Relaxed structures from a DFT study of interstitial Au in SiC (P63mc)

They can include metastable forms and reference structures, such as a clean host or a free molecule. Learned potentials proposed many of the starting structures, and made any amorphous part.

A periodic cell (AuC200Si200, charge +1), relaxed in DD-r2SCAN (15.1% exact exchange):
401
Lattice="15.3472 0 0 -7.6736 13.291 0 0 0 20.0951" pbc="T T T"
C 12.277 0 1.876
C 1.529 2.655 1.876
C 4.608 2.655 1.898
C 7.687 2.658 1.865
C 10.745 2.659 1.877
C 13.805 2.661 1.867
C -0.007 5.319 1.875
C 3.068 5.322 1.898
C 6.13 5.312 1.909
C 9.208 5.316 1.882
C 12.275 5.318 1.881
C -1.539 7.975 1.88
C 1.522 7.984 1.861
C 4.61 7.987 1.865
C 7.673 7.975 1.882
C 10.741 7.974 1.882
C -3.071 10.63 1.88
C -0.003 10.631 1.876
C 3.068 10.635 1.876
C 6.141 10.635 1.877
C 9.207 10.63 1.881
C -4.606 13.284 1.875
C -1.533 13.276 1.861
C 1.535 13.289 1.876
C 7.672 13.283 1.867
Si 6.171 1.747 2.461
Si -0.019 1.761 2.487
Si 3.056 1.756 2.492
Si 9.22 1.767 2.5
Si 12.278 1.771 2.504
Si -1.54 4.428 2.506
Si 1.514 4.427 2.492
Si 4.592 4.424 2.484
Si 7.685 4.421 2.493
Si 10.746 4.428 2.507
Si -3.071 7.088 2.509
Si -0.005 7.091 2.503
Si 3.063 7.129 2.461
Si 6.137 7.104 2.493
Si 9.209 7.09 2.507
Si -4.606 9.746 2.509
Si -1.537 9.746 2.508
Si 1.531 9.754 2.501
Si 4.605 9.76 2.5
Si 7.673 9.751 2.507
Si -6.144 12.402 2.506
Si -3.07 12.399 2.503
Si 0.004 12.399 2.501
Si 3.072 12.407 2.504
Si 6.138 12.407 2.504
C 6.209 1.723 4.328
C -0.024 1.759 4.347
C 3.062 7.175 4.328
C 3.066 1.753 4.382
C 9.225 1.767 4.391
C 12.276 1.77 4.392
C -1.541 4.428 4.397
C 1.516 4.438 4.382
C 7.686 4.418 4.394
C 10.743 4.428 4.401
C -3.072 7.088 4.401
C -0.002 7.092 4.397
C 6.134 7.107 4.394
C 9.205 7.087 4.402
C -4.607 9.746 4.401
C -1.536 9.747 4.4
C 7.672 9.749 4.401
C 1.531 9.761 4.393
C 4.608 9.764 4.391
C -6.145 12.401 4.397
C -3.067 12.402 4.397
C 0.01 12.395 4.393
C 3.072 12.407 4.393
C 6.136 12.405 4.392
C 4.589 4.422 4.499
Si 4.668 2.487 4.897
Si 2.952 5.458 4.897
Si 12.279 0.001 5.019
Si 15.338 0.001 5.021
Si 1.499 2.638 5.001
Si 7.706 2.637 5.011
Si 10.755 2.654 5.021
Si 13.809 2.65 5.021
Si -3.069 5.316 5.025
Si -0.022 5.319 5.025
Si 9.225 5.318 5.02
Si 6.211 5.359 4.952
Si -4.602 7.976 5.022
Si -1.539 7.977 5.023
Si 1.513 8.008 5.016
Si 4.601 8.014 5.011
Si 7.683 7.989 5.02
Si -6.139 10.634 5.025
Si -3.07 10.629 5.023
Si -0.002 10.632 5.022
Si 3.067 10.643 5.017
Si 6.141 10.646 5.021
Si -4.613 13.272 5.025
Si -1.517 13.257 5.016
Si 1.543 13.285 5.017
Si 4.416 4.322 6.428
C 1.269 2.505 6.771
C 4.883 2.584 6.752
C 3.145 5.595 6.752
C 3.065 0.01 6.904
C 7.77 2.631 6.899
C 10.754 2.656 6.904
C 13.762 2.655 6.903
C 0.006 5.308 6.904
C 6.045 5.263 6.887
C 9.19 5.309 6.906
C 12.272 5.316 6.908
C -1.536 7.974 6.906
C 1.532 7.986 6.903
C 7.658 7.963 6.906
C 10.74 7.973 6.906
C 4.628 8.073 6.899
C -3.071 10.632 6.906
C 0 10.633 6.906
C 3.066 10.646 6.901
C 6.142 10.644 6.904
C 9.205 10.628 6.908
C 7.645 13.249 6.903
C -1.527 13.284 6.903
C 1.545 13.282 6.901
C 4.599 13.288 6.902
Si 1.487 0.874 7.527
Si 4.603 0.882 7.539
Si 7.696 0.856 7.541
Si 10.749 0.883 7.537
Si 13.806 0.883 7.534
Si -0.035 3.51 7.527
Si 9.257 3.534 7.547
Si 12.271 3.54 7.539
Si -1.531 6.2 7.538
Si 1.53 6.205 7.539
Si 10.744 6.208 7.541
Si -3.07 8.861 7.538
Si -0.005 8.865 7.538
Si 3.054 8.896 7.541
Si 6.155 8.909 7.547
Si 9.213 8.86 7.541
Si -4.605 11.523 7.538
Si -1.534 11.513 7.538
Si 1.534 11.519 7.537
Si 4.604 11.526 7.537
Si 7.666 11.516 7.539
Si 6.305 3.428 7.608
Si 7.684 6.209 7.553
Si 4.586 6.405 7.608
Au 2.831 3.407 7.748
C 1.523 0.889 9.431
C 4.609 0.902 9.424
C 7.679 0.883 9.429
C 10.744 0.885 9.427
C 13.809 0.885 9.427
C -0.004 3.534 9.431
C 6.157 3.53 9.445
C 9.216 3.541 9.432
C 12.277 3.544 9.429
C -1.531 6.201 9.426
C 1.551 6.199 9.424
C 4.6 6.226 9.445
C 7.663 6.197 9.421
C 10.741 6.202 9.426
C -3.07 8.861 9.426
C 0.001 8.86 9.426
C 3.069 8.868 9.429
C 6.14 8.87 9.432
C 9.207 8.859 9.426
C -4.604 11.523 9.426
C -1.535 11.52 9.426
C 1.535 11.519 9.426
C 4.604 11.52 9.427
C 7.673 11.519 9.429
C 3.091 3.557 9.776
Si 3.06 0.012 10.043
Si -3.065 5.314 10.049
Si 0.006 5.302 10.043
Si -1.534 7.972 10.049
Si -6.139 10.638 10.049
Si -3.071 10.635 10.049
Si 0 10.633 10.05
Si -0.001 0.005 10.054
Si 6.138 0.002 10.052
Si 12.281 0.002 10.051
Si 7.696 2.644 10.077
Si -1.531 2.656 10.054
Si 1.535 2.659 10.111
Si 4.608 2.654 10.123
Si 10.753 2.655 10.056
Si 3.067 5.322 10.123
Si 6.135 5.314 10.057
Si 9.214 5.312 10.053
Si -4.603 7.976 10.05
Si 1.535 7.974 10.052
Si 4.603 8.002 10.077
Si 7.672 7.982 10.053
Si 3.069 10.64 10.054
Si 6.141 10.644 10.056
Si 1.541 13.288 10.054
C 3.071 0.004 11.932
C 6.142 0 11.936
C 9.21 0 11.935
C 12.277 0 11.935
C 15.342 -0.001 11.941
C 7.682 2.654 11.948
C 10.745 2.657 11.937
C 13.809 2.655 11.941
C -3.069 5.317 11.932
C 0.004 5.316 11.932
C 6.136 5.315 11.934
C 9.206 5.317 11.931
C -4.604 7.975 11.931
C -1.534 7.975 11.931
C 1.536 7.978 11.936
C 4.604 7.984 11.948
C 7.673 7.973 11.931
C -6.139 10.634 11.932
C -3.07 10.634 11.931
C 0 10.633 11.931
C 3.069 10.635 11.935
C 6.138 10.635 11.937
C 1.509 2.644 11.994
C 4.636 2.643 11.996
C 3.072 5.352 11.996
Si -0.012 1.766 12.59
Si 3.068 1.772 12.581
Si 6.152 1.762 12.595
Si 9.216 1.77 12.57
Si 12.279 1.772 12.566
Si -1.532 4.428 12.561
Si 1.534 4.429 12.581
Si 4.602 4.43 12.585
Si 7.674 4.429 12.567
Si 10.745 4.43 12.561
Si -3.068 7.088 12.559
Si 0.001 7.087 12.561
Si 3.067 7.106 12.595
Si 6.138 7.09 12.567
Si 9.21 7.09 12.561
Si -4.604 9.749 12.559
Si -1.535 9.747 12.559
Si 1.533 9.749 12.562
Si 7.674 9.75 12.561
Si 4.605 9.755 12.57
Si -6.139 12.409 12.561
Si -3.07 12.407 12.561
Si 0 12.403 12.562
Si 3.071 12.406 12.564
Si 6.139 12.407 12.566
C -3.07 7.089 14.448
C 9.208 7.089 14.449
C -4.604 9.747 14.448
C -1.535 9.747 14.448
C -0.009 1.767 14.474
C 3.071 1.77 14.469
C 6.149 1.766 14.475
C 9.211 1.772 14.456
C 12.276 1.772 14.454
C -1.534 4.431 14.453
C 1.534 4.433 14.469
C 4.607 4.432 14.47
C 7.673 4.43 14.455
C 10.742 4.431 14.45
C 0.001 7.089 14.452
C 3.069 7.101 14.475
C 6.138 7.089 14.455
C 1.534 9.748 14.452
C 4.605 9.75 14.456
C 7.673 9.746 14.45
C -6.139 12.406 14.453
C -3.069 12.406 14.452
C 0.001 12.404 14.452
C 3.069 12.405 14.452
C 6.138 12.404 14.454
Si 3.07 -0.001 15.076
Si 9.209 -0.001 15.072
Si 12.277 0 15.072
Si 1.532 2.657 15.079
Si 4.607 2.656 15.08
Si 7.678 2.657 15.08
Si 10.744 2.658 15.072
Si 13.809 2.658 15.078
Si -3.069 5.317 15.069
Si -0.001 5.318 15.076
Si 3.069 5.321 15.08
Si 6.14 5.317 15.079
Si 9.209 5.318 15.071
Si -4.604 7.975 15.068
Si -1.535 7.975 15.068
Si 1.531 7.979 15.078
Si 4.605 7.98 15.08
Si 7.674 7.975 15.071
Si -6.138 10.633 15.069
Si -3.07 10.633 15.068
Si -0.001 10.633 15.069
Si 3.068 10.635 15.072
Si 6.139 10.635 15.072
Si -1.533 13.287 15.078
Si 7.672 13.289 15.078
C 9.208 0 16.955
C 12.277 0 16.955
C 1.534 2.658 16.963
C 4.605 2.658 16.965
C 7.676 2.66 16.962
C 10.743 2.659 16.955
C 13.81 2.66 16.96
C -3.071 5.318 16.953
C -0.002 5.318 16.96
C 3.07 5.318 16.965
C 6.14 5.317 16.963
C 9.207 5.318 16.956
C -4.605 7.974 16.953
C -1.537 7.975 16.952
C 1.531 7.976 16.961
C 4.607 7.976 16.962
C 7.674 7.974 16.956
C -6.139 10.631 16.953
C -3.071 10.631 16.952
C -0.001 10.633 16.952
C 3.069 10.634 16.955
C 6.139 10.633 16.955
C -4.604 13.289 16.96
C -1.535 13.288 16.961
C 7.674 13.288 16.96
Si 1.534 0.885 17.582
Si 4.603 0.885 17.584
Si 7.674 0.884 17.58
Si 10.743 0.887 17.58
Si 13.812 0.886 17.581
Si -0.002 3.545 17.582
Si 3.069 3.544 17.584
Si 6.139 3.545 17.584
Si 9.212 3.546 17.58
Si 12.276 3.547 17.581
Si -1.537 6.204 17.58
Si 1.533 6.203 17.584
Si 4.604 6.203 17.584
Si 7.673 6.203 17.585
Si 10.743 6.204 17.58
Si -3.071 8.86 17.579
Si -0.005 8.862 17.579
Si 3.068 8.863 17.58
Si 6.142 8.863 17.58
Si 9.209 8.861 17.58
Si -4.605 11.516 17.58
Si -1.536 11.515 17.579
Si 1.533 11.518 17.579
Si 4.604 11.519 17.58
Si 7.674 11.517 17.581
C 1.535 0.885 19.471
C 4.603 0.886 19.477
C 7.674 0.885 19.469
C 10.743 0.887 19.47
C 13.812 0.886 19.469
C -0.002 3.545 19.471
C 3.07 3.545 19.479
C 6.139 3.545 19.479
C 9.212 3.547 19.469
C 12.275 3.547 19.468
C -1.538 6.204 19.471
C 1.534 6.203 19.477
C 4.604 6.203 19.479
C 7.67 6.201 19.482
C 10.741 6.204 19.472
C -3.072 8.859 19.471
C -0.007 8.862 19.466
C 3.068 8.862 19.469
C 6.143 8.863 19.469
C 9.208 8.859 19.472
C -4.605 11.516 19.471
C -1.537 11.513 19.466
C 1.533 11.518 19.47
C 4.604 11.519 19.47
C 7.675 11.516 19.468
Si 9.209 -0.001 20.086
Si 12.278 0.001 20.087
Si 1.53 2.656 20.086
Si 4.604 2.658 20.087
Si 7.682 2.657 20.077
Si 10.745 2.659 20.087
Si 13.808 2.66 20.084
Si -0.006 5.317 20.086
Si 3.069 5.317 20.087
Si 6.135 5.315 20.091
Si 9.211 5.316 20.089
Si 12.276 5.317 20.09
Si -4.605 7.975 20.091
Si -1.539 7.975 20.089
Si 1.527 7.981 20.078
Si 4.607 7.983 20.077
Si 7.674 7.977 20.089
Si -3.071 10.63 20.089
Si -0.003 10.632 20.086
Si 3.069 10.635 20.086
Si 6.14 10.635 20.087
Si 9.207 10.631 20.09
Si -4.607 13.286 20.086
Si -1.534 13.282 20.078
Si 7.672 13.287 20.084

A periodic cell (AuC200Si200, charge -1), relaxed in DD-r2SCAN (15.1% exact exchange):
401
Lattice="15.3472 0 0 -7.6736 13.291 0 0 0 20.0951" pbc="T T T"
Si -0.001 0 -0.001
Si 3.069 0 -0.002
Si 1.534 2.659 -0.002
Si 0 5.318 0
Si -1.533 7.976 0.002
Si 1.533 7.976 0.001
Si 4.6 7.978 0
Si -3.068 10.633 0
Si 0 10.632 0.001
Si 3.068 10.633 0
Si 6.136 10.635 -0.001
Si 1.534 13.287 0
Si 4.604 13.289 -0.001
C 0 0.001 1.881
C 3.069 0.001 1.88
C -1.531 2.657 1.876
C 1.535 2.659 1.88
C 4.599 2.656 1.869
C 7.672 2.656 1.875
C 10.746 2.656 1.872
C -3.067 5.317 1.877
C 0.002 5.318 1.88
C 3.065 5.319 1.877
C 6.135 5.318 1.875
C 9.209 5.317 1.874
C -4.603 7.978 1.877
C -1.533 7.976 1.883
C 1.534 7.976 1.884
C 4.6 7.978 1.879
C 7.672 7.98 1.872
C -6.139 10.638 1.876
C -3.068 10.635 1.88
C 0 10.632 1.884
C 3.069 10.633 1.883
C 6.137 10.636 1.88
C -1.536 13.287 1.877
C 1.535 13.287 1.879
C 4.605 13.289 1.88
Si 0.001 1.773 2.511
Si 3.069 1.773 2.509
Si 6.132 1.769 2.496
Si 9.212 1.769 2.499
Si 12.282 1.771 2.503
Si -1.532 4.429 2.504
Si 1.534 4.43 2.509
Si 4.597 4.427 2.496
Si 7.673 4.431 2.501
Si 10.745 4.429 2.499
Si -3.069 7.089 2.507
Si -0.001 7.089 2.513
Si 3.068 7.089 2.511
Si 6.137 7.094 2.499
Si 9.207 7.092 2.499
Si -1.535 9.747 2.513
Si 1.534 9.747 2.514
Si 4.604 9.749 2.511
Si -4.605 9.751 2.504
Si 7.674 9.752 2.503
Si -6.138 12.407 2.511
Si -3.071 12.405 2.509
Si 0 12.405 2.511
Si 3.07 12.405 2.511
Si 6.14 12.406 2.511
C 0.004 1.773 4.399
C 3.07 1.773 4.397
C 6.126 1.765 4.373
C 9.216 1.766 4.379
C 12.288 1.768 4.386
C -1.527 4.426 4.385
C 1.533 4.43 4.396
C 4.59 4.424 4.373
C 7.671 4.43 4.384
C 10.749 4.425 4.378
C -3.069 7.089 4.391
C -0.001 7.089 4.401
C 3.069 7.09 4.4
C 6.137 7.099 4.379
C 9.206 7.098 4.378
C -1.535 9.747 4.401
C 1.535 9.748 4.403
C -4.604 9.757 4.385
C 4.605 9.75 4.4
C 7.674 9.759 4.386
C -6.137 12.41 4.399
C -3.071 12.405 4.396
C 0 12.405 4.4
C 3.072 12.405 4.4
C 6.141 12.407 4.399
Si 0.003 0.002 5.022
Si 3.071 0.004 5.022
Si 6.135 0 5.015
Si 9.211 0.001 5.019
Si 12.282 0.001 5.021
Si 7.665 2.639 4.975
Si -1.53 2.658 5.018
Si 1.538 2.659 5.022
Si 4.606 2.66 5.018
Si 10.755 2.653 4.997
Si -3.061 5.31 5.004
Si 0 5.314 5.019
Si 3.067 5.314 5.015
Si 6.117 5.32 4.975
Si 9.22 5.324 4.998
Si -4.606 7.986 5.004
Si -1.539 7.973 5.025
Si 1.534 7.974 5.024
Si 4.606 7.977 5.019
Si 7.674 7.989 4.997
Si -6.137 10.638 5.018
Si -3.072 10.635 5.019
Si -0.002 10.633 5.024
Si 3.071 10.634 5.023
Si 6.141 10.636 5.021
C 7.664 2.592 6.822
C 6.076 5.342 6.822
C 0.004 0.003 6.906
C 3.075 0.007 6.907
C 12.283 -0.001 6.904
C 10.766 2.642 6.867
C -1.528 2.657 6.902
C 1.543 2.661 6.907
C 4.626 2.672 6.904
C -3.044 5.305 6.866
C 0.003 5.314 6.9
C 3.056 5.316 6.899
C 9.249 5.341 6.864
C -4.602 8.004 6.866
C -1.537 7.974 6.908
C 1.533 7.975 6.908
C 4.6 7.986 6.906
C 7.67 8.003 6.867
C -6.137 10.64 6.902
C -3.071 10.637 6.9
C -0.001 10.632 6.908
C 3.071 10.634 6.906
C 6.14 10.639 6.904
C -1.543 13.28 6.899
C 1.541 13.282 6.906
Si 9.189 3.496 7.426
Si 7.621 6.211 7.426
Si 1.539 0.889 7.532
Si 4.613 0.902 7.528
Si 7.668 0.863 7.51
Si 10.75 0.887 7.533
Si 13.815 0.889 7.533
Si 0.004 3.545 7.533
Si 3.087 3.545 7.528
Si 12.276 3.549 7.52
Si 6.219 3.591 7.491
Si -1.532 6.196 7.537
Si 1.527 6.199 7.532
Si 4.58 6.21 7.51
Si 10.788 6.229 7.486
Si -3.075 8.867 7.537
Si -0.004 8.859 7.536
Si 3.067 8.866 7.534
Si 6.142 8.867 7.533
Si 9.211 8.858 7.52
Si -4.602 11.523 7.533
Si -1.542 11.515 7.532
Si 1.537 11.515 7.534
Si 4.607 11.521 7.534
Si 7.677 11.521 7.533
Si 7.873 4.546 9.045
C 9.161 3.247 9.313
C 7.392 6.311 9.313
C 11.021 6.364 9.271
C 7.644 0.784 9.416
C 1.538 0.889 9.425
C 4.615 0.9 9.429
C 10.756 0.872 9.43
C 13.816 0.887 9.425
C 0.007 3.543 9.426
C 3.086 3.548 9.429
C 12.273 3.549 9.417
C 6.192 3.576 9.442
C -1.482 6.198 9.427
C 1.523 6.204 9.424
C 4.501 6.228 9.416
C -3.047 8.909 9.427
C 0.002 8.863 9.426
C 3.06 8.871 9.425
C 6.132 8.88 9.43
C 9.21 8.855 9.417
C -4.602 11.527 9.426
C -1.54 11.509 9.424
C 1.538 11.507 9.425
C 4.605 11.52 9.426
C 7.676 11.522 9.425
Si 0.002 0.002 10.045
Si 3.069 0.005 10.047
Si 1.538 2.656 10.047
Si 13.807 2.663 10.043
Si -3.04 5.342 10.032
Si 0.009 5.317 10.049
Si -4.568 7.988 10.032
Si -1.536 7.974 10.041
Si 1.529 7.976 10.045
Si 4.589 8.002 10.047
Si -3.065 10.641 10.049
Si -0.002 10.629 10.045
Si 3.071 10.635 10.046
Si 6.138 10.641 10.047
Si 9.209 10.627 10.043
Si 1.55 13.266 10.047
Si 4.61 13.287 10.047
Si 7.685 2.455 10.124
Si 4.607 2.661 10.075
Si 10.752 2.652 10.06
Si 3.022 5.32 10.053
Si 5.968 5.429 10.124
Si 7.672 7.986 10.06
Si -1.556 13.25 10.053
Au 9.485 5.477 10.325
C 0.001 0.001 11.932
C 3.07 0.001 11.933
C 12.28 0 11.934
C -1.536 2.661 11.933
C 1.535 2.659 11.933
C 10.742 2.66 11.949
C -3.062 5.32 11.943
C 0.003 5.315 11.936
C 3.058 5.316 11.939
C -4.598 7.98 11.943
C -1.534 7.976 11.932
C 1.534 7.975 11.932
C 4.602 7.978 11.936
C 7.674 7.974 11.949
C -6.137 10.631 11.932
C -3.07 10.637 11.936
C -0.001 10.633 11.932
C 3.07 10.634 11.933
C 6.139 10.636 11.934
C -1.542 13.282 11.939
C 1.536 13.289 11.936
C 7.669 2.633 11.965
C 4.605 2.659 11.951
C 6.114 5.327 11.965
C 9.184 5.303 12.34
Si -0.004 1.774 12.558
Si 3.063 1.769 12.567
Si 6.13 1.755 12.586
Si 9.222 1.766 12.586
Si 12.277 1.774 12.565
Si -1.539 4.438 12.564
Si 1.526 4.43 12.568
Si 4.584 4.432 12.586
Si 7.656 4.421 12.622
Si 10.751 4.432 12.624
Si -3.072 7.088 12.566
Si -0.004 7.088 12.559
Si 3.065 7.092 12.563
Si 6.14 7.105 12.586
Si 9.213 7.096 12.624
Si -4.6 9.741 12.564
Si -1.537 9.744 12.559
Si 1.534 9.747 12.559
Si 7.674 9.746 12.565
Si 4.605 9.751 12.562
Si -6.14 12.402 12.558
Si -3.075 12.399 12.568
Si 0 12.401 12.563
Si 3.073 12.405 12.562
Si 6.14 12.406 12.562
C 0 1.772 14.45
C 3.065 1.771 14.456
C 6.131 1.762 14.467
C 9.209 1.773 14.472
C 12.281 1.767 14.457
C -1.529 4.429 14.458
C 1.532 4.429 14.457
C 4.591 4.429 14.467
C 7.628 4.405 14.51
C 10.777 4.41 14.515
C -3.072 7.088 14.464
C -0.001 7.089 14.452
C 3.068 7.089 14.454
C 6.14 7.09 14.472
C 9.207 7.13 14.515
C -1.536 9.747 14.452
C 1.534 9.747 14.45
C 4.603 9.748 14.453
C -4.603 9.753 14.458
C 7.67 9.754 14.457
C -6.14 12.406 14.45
C -3.072 12.404 14.457
C -0.001 12.404 14.454
C 3.069 12.405 14.453
C 6.139 12.406 14.453
Si -0.001 0 15.07
Si 9.208 -0.001 15.078
Si 12.279 -0.001 15.073
Si 7.663 2.65 15.1
Si -1.534 2.659 15.073
Si 1.531 2.658 15.074
Si 4.598 2.655 15.081
Si 10.754 2.654 15.098
Si -3.061 5.314 15.095
Si -0.002 5.317 15.074
Si 3.061 5.318 15.079
Si 6.126 5.313 15.1
Si 9.206 5.316 15.057
Si -4.603 7.985 15.095
Si -1.539 7.973 15.073
Si 1.532 7.975 15.071
Si 4.603 7.976 15.078
Si 7.674 7.987 15.098
Si -6.139 10.634 15.073
Si -3.071 10.632 15.074
Si -0.002 10.631 15.071
Si 3.068 10.633 15.072
Si 6.138 10.635 15.073
Si -4.607 13.289 15.074
Si -1.538 13.284 15.079
C -0.001 0 16.955
C 3.068 0 16.957
C 7.671 2.649 16.976
C 10.744 2.649 16.976
C -1.535 2.658 16.958
C 1.533 2.658 16.957
C 4.602 2.657 16.961
C -3.062 5.32 16.974
C 0 5.318 16.959
C 3.065 5.319 16.961
C 6.129 5.32 16.976
C 9.205 5.315 16.959
C -4.598 7.98 16.974
C -1.533 7.976 16.959
C 1.533 7.976 16.956
C 4.6 7.977 16.961
C 7.665 7.981 16.976
C -6.14 10.634 16.958
C -3.069 10.633 16.959
C 0 10.632 16.956
C 3.068 10.633 16.956
C 6.136 10.634 16.958
C -1.535 13.287 16.961
C 1.534 13.287 16.961
C 4.603 13.289 16.958
Si 1.533 0.886 17.584
Si 4.603 0.884 17.585
Si 7.673 0.88 17.593
Si 10.742 0.881 17.592
Si 13.811 0.886 17.583
Si -0.001 3.546 17.584
Si 3.066 3.546 17.585
Si 6.137 3.544 17.591
Si 9.208 3.545 17.588
Si 12.278 3.545 17.59
Si -1.533 6.206 17.592
Si 1.532 6.205 17.585
Si 4.599 6.206 17.593
Si 7.673 6.203 17.588
Si 10.741 6.202 17.586
Si -3.066 8.862 17.592
Si -0.001 8.861 17.585
Si 3.066 8.862 17.585
Si 6.134 8.864 17.592
Si 9.208 8.862 17.59
Si -4.604 11.518 17.584
Si -1.535 11.516 17.585
Si 1.534 11.516 17.585
Si 4.603 11.519 17.584
Si 7.672 11.519 17.583
C 1.534 0.886 19.473
C 4.604 0.884 19.472
C 7.673 0.881 19.478
C 10.742 0.881 19.477
C 13.812 0.885 19.472
C 0 3.546 19.473
C 3.067 3.546 19.472
C 6.137 3.544 19.476
C 9.208 3.543 19.475
C 12.28 3.544 19.475
C -1.532 6.206 19.478
C 1.533 6.205 19.473
C 4.599 6.206 19.478
C 7.672 6.204 19.475
C 10.743 6.203 19.475
C -3.066 8.862 19.478
C 0 8.862 19.474
C 3.066 8.862 19.474
C 6.134 8.864 19.477
C 9.208 8.864 19.475
C -4.603 11.519 19.473
C -1.534 11.517 19.473
C 1.534 11.516 19.474
C 4.602 11.518 19.473
C 7.672 11.52 19.472
Si -1.534 2.658 20.092
Si 4.601 2.657 20.088
Si 7.673 2.657 20.092
Si 10.744 2.657 20.09
Si -3.069 5.318 20.092
Si 3.066 5.319 20.093
Si 6.137 5.318 20.092
Si 9.208 5.317 20.092
Si -4.603 7.976 20.092
Si 7.672 7.977 20.09
Si -6.139 10.635 20.092
Si -1.535 13.288 20.093
